Relaxed structures: R-3m KHoS2(10-11) on I-42d CuGaS2(110)

4 cells of KHoS2(10-11) on 3 of CuGaS2(110), with [01-1-1] along [1-10]; the film is strained by +2.1% and −2.0% in the plane and +0.1% along its normal. The learned potential PET-MAD placed the film on the substrate, for up to three pairs of terminations. DFT then relaxed up to 6 Å on each side of the interface, with the rest of the substrate held and the rest of the film rigid, and the same atoms of each slab alone.

The interface (36 Cu, 36 Ga, 24 Ho, 24 K and 120 S atoms), relaxed in r2SCAN+rVV10:
240
Lattice="4.3727 6.0972 0 -14.9392 6.0972 0 0 0 57.6" pbc="T T F"
S -3.189 2.336 7.095
S -11.691 8.434 7.095
S -5.254 8.434 7.095
S -7.486 5.406 7.419
S -1.048 5.406 7.419
S -9.55 11.504 7.419
Cu -7.807 3.237 7.948
Cu -1.369 3.237 7.948
Ga -12.011 6.47 7.939
Ga -5.573 6.471 7.939
Ga 0.864 6.471 7.939
Cu -9.871 9.334 7.948
Cu -4.084 2.87 9.116
Cu -12.586 8.968 9.116
Cu -6.149 8.968 9.116
S 0.088 2.283 9.327
S -10.68 5.25 9.294
S -4.242 5.25 9.294
S 2.195 5.25 9.294
Ga -8.563 6.092 9.291
Ga -2.126 6.092 9.291
Ga 4.312 6.092 9.291
S -8.414 8.38 9.327
S -1.976 8.38 9.327
S -3.174 2.287 11.16
Ga -7.451 3.061 11.17
Ga -1.013 3.061 11.17
S -7.455 5.346 11.178
S -1.018 5.346 11.178
Cu -11.732 6.092 11.156
Cu -5.294 6.093 11.156
Cu 1.143 6.093 11.156
S -11.676 8.384 11.16
S -5.239 8.384 11.16
Ga -9.515 9.158 11.17
S -9.52 11.443 11.178
Cu 0 0 13.047
S 0.029 2.285 13.048
Ga -4.251 3.049 13.047
Ga 2.186 3.049 13.047
S -10.657 5.336 13.045
S -4.219 5.337 13.045
S 2.218 5.337 13.045
Cu -8.502 6.097 13.047
Cu -2.065 6.097 13.047
S -8.472 8.382 13.048
S -2.035 8.382 13.048
Ga -6.316 9.146 13.047
S -3.187 2.288 14.924
Cu -7.47 3.049 14.922
Cu -1.032 3.049 14.922
S -7.44 5.334 14.921
S -1.003 5.334 14.921
Ga -11.721 6.097 14.922
Ga -5.283 6.097 14.922
Ga 1.154 6.097 14.922
S -11.689 8.385 14.924
S -5.252 8.385 14.924
Cu -9.534 9.146 14.922
S -9.505 11.431 14.921
Ga 0 0 16.798
S 0.031 2.288 16.796
Cu -4.251 3.049 16.798
Cu 2.186 3.049 16.798
S -10.659 5.334 16.8
S -4.221 5.334 16.8
S 2.216 5.334 16.8
Ga -8.502 6.097 16.798
Ga -2.065 6.097 16.798
S -8.47 8.385 16.796
S -2.033 8.385 16.796
Cu -6.316 9.146 16.798
S -3.189 2.285 18.672
Ga -7.47 3.049 18.674
Ga -1.032 3.049 18.674
S -7.438 5.337 18.676
S -1.001 5.337 18.676
Cu -11.721 6.097 18.674
Cu -5.283 6.097 18.674
Cu 1.154 6.097 18.674
S -11.691 8.382 18.672
S -5.254 8.382 18.672
Ga -9.534 9.146 18.674
S -9.503 11.434 18.676
Cu 0 0 20.55
Ga -4.251 3.049 20.55
Ga 2.186 3.049 20.55
S -10.657 5.336 20.548
S -4.219 5.337 20.548
S 2.218 5.337 20.548
Cu -8.502 6.097 20.55
Cu -2.065 6.097 20.55
Ga -6.316 9.146 20.55
S 0.029 2.285 20.551
S -8.472 8.382 20.551
S -2.035 8.382 20.551
S -3.187 2.288 22.427
Cu -7.47 3.049 22.425
Cu -1.032 3.049 22.425
S -7.44 5.334 22.424
S -1.003 5.334 22.424
Ga -11.721 6.097 22.425
Ga -5.283 6.097 22.425
Ga 1.154 6.097 22.425
S -11.689 8.385 22.427
S -5.252 8.385 22.427
Cu -9.534 9.146 22.425
S -9.505 11.431 22.424
Ga 0.012 0.021 24.285
S 0.043 2.297 24.276
S -10.664 5.348 24.327
S -4.189 5.326 24.264
S 2.25 5.309 24.295
Ga -8.501 6.105 24.314
Ga -2.021 6.102 24.309
S -8.512 8.375 24.287
S -2.04 8.412 24.311
Cu -6.374 9.153 24.293
Cu -4.232 3.025 24.372
Cu -12.728 9.113 24.362
Ga -7.547 3.134 26.148
S -0.83 5.308 26.121
Cu -5.34 6.043 26.116
S -9.492 11.36 26.111
S -3.094 2.14 26.162
Ga -0.941 3.001 26.23
S -5.28 8.367 26.164
Ga -9.689 9.069 26.155
S -7.516 5.41 26.277
S -11.784 8.262 26.277
Cu -11.661 5.949 26.395
Cu 1.419 5.883 26.366
Ga -6.777 9.705 27.24
Ga -4.473 3.48 27.283
Cu -2.301 6.423 27.339
Cu 3.983 6.078 27.564
S -4.161 5.496 27.964
S -1.999 8.543 28.02
S -8.517 8.558 28.011
S 0.002 2.125 28.056
Cu -8.514 6.27 28.284
Ga -12.772 9.018 28.293
S 2.182 5.166 28.366
S -10.604 5.386 28.38
K -5.436 7.788 29.678
K -0.27 6.358 29.788
S -12.141 8.087 30.279
S -8.141 6.48 30.562
S -0.824 3.724 30.906
S -4.518 5.188 31.007
Ho -10.688 5.949 31.365
Ho 0.383 1.531 31.572
Ho -6.88 4.463 31.715
Ho -3.168 3.165 31.832
S -5.107 9.761 32.317
S -8.806 11.411 32.312
S 2.327 6.798 32.385
S -1.297 8.214 32.418
K -11.496 9.968 32.785
K -7.805 8.451 32.983
K -0.212 5.356 33.328
K -3.964 6.922 33.3
S -10.364 6.961 33.873
S 0.876 2.401 34.027
S -6.652 5.46 34.117
S -2.863 3.961 34.251
Ho -9.137 4.696 34.899
Ho -12.824 6.208 34.861
Ho -1.607 1.614 34.953
Ho -5.372 3.151 34.97
S 0.27 7.006 35.833
S -3.464 8.53 35.833
S -7.199 10.055 35.833
S -10.934 11.579 35.833
K 1.392 4.069 36.634
K -2.343 5.594 36.634
K -6.078 7.118 36.634
K -9.813 8.642 36.634
S -1.222 2.658 37.438
S -4.957 4.182 37.438
S -8.692 5.706 37.438
S -12.427 7.231 37.438
Ho 0.047 0.387 38.348
Ho -3.688 1.911 38.348
Ho -7.423 3.436 38.348
Ho -11.158 4.96 38.348
S 1.953 5.738 39.258
S -1.782 7.262 39.258
S -5.516 8.786 39.258
S -9.251 10.311 39.258
K -0.661 4.326 40.06
K -4.396 5.85 40.06
K -8.13 7.374 40.06
K -11.865 8.899 40.06
S 0.46 1.39 40.863
S -3.275 2.914 40.863
S -7.009 4.438 40.863
S -10.744 5.962 40.863
Ho 2.367 6.741 41.773
Ho -1.368 8.265 41.773
Ho -5.102 9.789 41.773
Ho -8.837 11.313 41.773
S -0.099 5.994 42.684
S -3.834 7.518 42.684
S -7.569 9.043 42.684
S -11.303 10.567 42.684
K 1.022 3.057 43.486
K -2.713 4.582 43.486
K -6.448 6.106 43.486
K -10.182 7.63 43.486
S -1.592 1.646 44.289
S -5.327 3.17 44.289
S -9.062 4.694 44.289
S -12.796 6.219 44.289
Ho 0.304 7.003 45.214
Ho -3.419 8.541 45.223
Ho -7.166 10.052 45.214
Ho -10.888 11.59 45.223
S 1.552 4.649 46.043
S -5.918 7.697 46.043
S -2.201 6.188 46.061
S -9.67 9.237 46.061
K -1.119 3.259 47.018
K -8.588 6.308 47.018
K -4.776 4.756 47.076
K -12.245 7.804 47.076
S 0.04 0.367 47.814
S -3.737 1.841 47.759
S -7.43 3.416 47.814
S -11.207 4.89 47.759
Ho 1.874 5.569 48.493
Ho -5.595 8.618 48.493
Ho -1.853 7.023 48.551
Ho -9.323 10.072 48.551
S -0.482 5.009 49.572
S -4.242 6.637 49.632
S -7.951 8.057 49.572
S -11.712 9.686 49.632
K 0.6 2.301 50.472
K -6.87 5.349 50.472

The strained slab of R-3m KHoS2(10-11) alone (24 Ho, 24 K and 48 S atoms), relaxed in r2SCAN+rVV10:
96
Lattice="4.3727 6.0972 0 -14.9392 6.0972 0 0 0 34.56" pbc="T T F"
K 1.784 4.79 6.891
K -5.685 7.845 6.904
S -0.836 3.512 7.771
S -4.602 5.129 7.818
S -8.306 6.559 7.771
S -12.072 8.177 7.817
Ho 0.522 1.543 8.906
Ho -3.225 3.13 8.856
Ho -6.947 4.591 8.906
Ho -10.695 6.179 8.856
S 2.356 6.755 9.562
S -1.337 8.331 9.623
S -5.114 9.803 9.563
S -8.807 11.379 9.623
K -0.309 5.414 10.283
K -3.958 6.901 10.348
K -7.779 8.462 10.282
K -11.43 9.951 10.346
S 0.838 2.448 11.33
S -2.876 3.958 11.314
S -6.632 5.496 11.33
S -10.346 7.007 11.313
Ho -1.654 1.618 12.156
Ho -5.377 3.155 12.161
Ho -9.123 4.667 12.156
Ho -12.847 6.204 12.161
S 0.255 6.996 13.065
S -3.48 8.52 13.065
S -7.215 10.045 13.065
S -10.949 11.569 13.065
K 1.376 4.059 13.867
K -2.359 5.584 13.867
K -6.094 7.108 13.867
K -9.829 8.632 13.867
S -1.238 2.648 14.67
S -4.973 4.172 14.67
S -8.708 5.696 14.67
S -12.442 7.221 14.67
Ho 0.031 0.377 15.58
Ho -3.704 1.901 15.58
Ho -7.439 3.426 15.58
Ho -11.173 4.95 15.58
S 1.938 5.728 16.491
S -1.797 7.252 16.491
S -5.532 8.777 16.491
S -9.267 10.301 16.491
K -0.676 4.316 17.292
K -4.411 5.84 17.292
K -8.146 7.364 17.292
K -11.881 8.889 17.292
S 0.445 1.38 18.096
S -3.29 2.904 18.096
S -7.025 4.428 18.096
S -10.76 5.952 18.096
Ho 2.352 6.731 19.006
Ho -1.383 8.255 19.006
Ho -5.118 9.779 19.006
Ho -8.853 11.304 19.006
S -0.115 5.984 19.916
S -3.849 7.508 19.916
S -7.584 9.033 19.916
S -11.319 10.557 19.916
K 1.006 3.048 20.718
K -2.728 4.572 20.718
K -6.463 6.096 20.718
K -10.198 7.621 20.718
S -1.607 1.636 21.521
S -5.342 3.16 21.521
S -9.077 4.684 21.521
S -12.812 6.209 21.521
Ho 0.288 6.994 22.446
Ho -7.181 10.042 22.446
Ho -3.434 8.531 22.455
Ho -10.904 11.58 22.455
S 1.536 4.639 23.275
S -2.216 6.178 23.293
S -5.933 7.688 23.275
S -9.686 9.227 23.293
K -1.135 3.25 24.25
K -4.791 4.746 24.308
K -8.604 6.298 24.25
K -12.261 7.794 24.308
S 0.024 0.357 25.047
S -3.753 1.832 24.992
S -7.445 3.406 25.047
S -11.222 4.88 24.992
Ho 1.859 5.559 25.725
Ho -5.611 8.608 25.725
Ho -1.869 7.013 25.783
Ho -9.338 10.062 25.783
S -0.497 4.999 26.805
S -7.967 8.048 26.805
S -4.258 6.627 26.864
S -11.727 9.676 26.864
K 0.584 2.291 27.704
K -6.885 5.339 27.704
